Relaxed structures: TiNBr on WS2

In the stack, the two sheets are strained by up to about 3% to share a cell.

The stack (Br16N16S24Ti16W12), relaxed in r2SCAN+rVV10:
84
Lattice="8.4626 0 0 2.828 12.4077 0 0 0 26.028" pbc="T T F"
S 6.661 0.343 7.003
S 1.254 1.376 7.004
S 4.311 2.411 7.004
S 7.366 3.443 7.005
S 1.96 4.477 7.004
S 5.018 5.511 7.004
S 8.074 6.544 7.005
S 2.668 7.577 7.002
S 5.724 8.613 7
S 8.78 9.646 6.998
S 3.373 10.682 6.998
S 6.431 11.717 7
W 0.001 0.007 8.564
W 3.058 1.041 8.564
W 6.115 2.074 8.566
W 0.708 3.108 8.567
W 3.764 4.143 8.567
W 6.821 5.177 8.568
W 1.415 6.211 8.567
W 4.472 7.246 8.564
W 7.528 8.278 8.56
W 2.122 9.311 8.557
W 5.178 10.348 8.557
W 8.235 11.382 8.56
S 6.66 0.339 10.129
S 1.257 1.374 10.128
S 4.312 2.408 10.126
S 7.367 3.441 10.127
S 1.959 4.477 10.129
S 5.016 5.514 10.13
S 8.074 6.548 10.131
S 2.67 7.583 10.126
S 5.727 8.619 10.117
S 8.78 9.647 10.111
S 3.371 10.676 10.114
S 6.429 11.712 10.122
Br 4.545 0.174 13.546
Br 8.067 1.721 13.543
Br 3.131 3.273 13.545
Br 6.66 4.824 13.544
Br 1.723 6.372 13.544
Br 5.247 7.918 13.551
Br 8.778 9.473 13.558
Br 3.848 11.03 13.554
Ti 0.311 0.169 15.521
Ti 3.837 1.722 15.519
Ti 7.364 3.271 15.517
Ti 2.428 4.824 15.518
Ti 5.956 6.372 15.52
Ti 9.482 7.925 15.521
Ti 4.547 9.474 15.521
Ti 8.074 11.028 15.521
N 2.074 0.946 15.969
N 5.601 2.496 15.968
N 9.128 4.047 15.968
N 4.192 5.598 15.969
N 7.718 7.15 15.969
N 2.783 8.7 15.968
N 6.31 10.251 15.968
N 9.837 11.802 15.969
N 4.541 0.171 16.607
N 8.068 1.722 16.606
N 3.133 3.272 16.606
N 6.66 4.822 16.606
N 1.724 6.373 16.607
N 5.251 7.925 16.607
N 8.778 9.476 16.609
N 3.843 11.027 16.608
Ti 6.306 0.944 17.056
Ti 1.369 2.498 17.056
Ti 4.897 4.046 17.056
Ti 8.423 5.599 17.056
Ti 3.488 7.147 17.056
Ti 7.014 8.702 17.057
Ti 10.542 10.249 17.057
Ti 5.606 11.803 17.056
Br 2.074 0.945 19.028
Br 5.6 2.497 19.028
Br 9.128 4.047 19.027
Br 4.192 5.598 19.028
Br 7.719 7.149 19.028
Br 2.783 8.7 19.028
Br 6.31 10.251 19.028
Br 9.837 11.802 19.028
